Relaxed structures: In0.0625Al0.9375N/Al0.5Ga0.5N on GaN(0001)

Each layer is strained to the substrate's lattice, and an alloy is one quasirandom cell.

A superlattice of the two layers (Al35Ga12InN48), relaxed in r2SCAN:
96
Lattice="6.364 0 0 -3.182 5.5114 0 0 0 30.0689" pbc="T T T"
N 3.177 1.837 0.641
N 0.003 1.839 0.696
N -1.59 4.594 0.691
N 1.588 4.59 0.693
Al 1.594 0.921 1.238
Al 4.768 0.921 1.229
Al -0.001 3.673 1.245
Al 3.181 3.669 1.226
N 1.591 0.921 3.138
N 4.772 0.921 3.133
N -0.001 3.672 3.142
N 3.182 3.671 3.119
Al -0.001 1.836 3.708
Al 3.182 1.843 3.692
Al -1.598 4.59 3.688
Al 1.596 4.59 3.686
N -0.001 1.836 5.622
N 3.182 1.848 5.582
N -1.602 4.588 5.58
N 1.6 4.588 5.579
Al 1.612 0.906 6.144
Al 4.751 0.906 6.145
Al 0 3.699 6.142
Al 3.181 3.675 6.174
N 1.719 0.845 8.026
N 4.644 0.844 8.027
N 0 3.823 8.024
N 3.181 3.674 8.1
In -0.001 1.838 8.678
Al 3.181 1.824 8.667
Al -1.58 4.599 8.665
Al 1.579 4.599 8.667
N 3.182 1.832 10.592
N -1.587 4.594 10.588
N 1.587 4.595 10.591
N 0 1.837 10.808
Al 1.609 0.906 11.217
Al 4.755 0.908 11.22
Al -0.001 3.696 11.219
Al 3.183 3.675 11.162
N 1.606 0.907 13.107
N 4.759 0.91 13.114
N -0.002 3.692 13.111
N 3.184 3.676 13.073
Al 0.003 1.837 13.636
Al 3.18 1.841 13.664
Al -1.594 4.592 13.675
Al 1.595 4.589 13.667
N 0.035 1.855 15.545
N 3.147 1.862 15.552
N -1.596 4.592 15.577
N 1.597 4.552 15.56
Al 1.594 0.921 16.134
Ga 4.772 0.921 16.143
Al 0.001 3.673 16.125
Al 3.183 3.671 16.146
N 1.63 0.938 18.041
N 3.183 3.633 18.045
N 0.002 3.676 18.025
N 4.738 0.936 18.106
Ga 0.009 1.839 18.663
Al 3.176 1.843 18.672
Ga -1.592 4.593 18.66
Ga 1.595 4.584 18.68
N 0.005 1.839 20.622
N 3.177 1.88 20.585
N -1.626 4.576 20.632
N 1.625 4.571 20.653
Ga 1.598 0.92 21.239
Ga 4.765 0.926 21.226
Ga -0.006 3.676 21.243
Al 3.187 3.668 21.229
N 3.223 3.651 23.139
N 1.594 0.917 23.217
N 4.772 0.961 23.2
N -0.037 3.655 23.208
Al 0.004 1.836 23.767
Al 3.18 1.844 23.759
Al -1.598 4.591 23.768
Ga 1.601 4.588 23.76
N 0.035 1.854 25.668
N 3.146 1.862 25.658
N -1.597 4.593 25.682
N 1.597 4.553 25.721
Al 1.594 0.92 26.249
Al -0.007 3.672 26.248
Ga 4.769 0.927 26.267
Al 3.188 3.668 26.269
N -0.003 3.673 28.145
N 1.628 0.939 28.16
N 4.737 0.941 28.227
N 3.186 3.63 28.173
Ga 0.008 1.839 28.794
Al 3.175 1.839 28.798
Ga -1.59 4.595 28.787
Ga 1.59 4.585 28.79
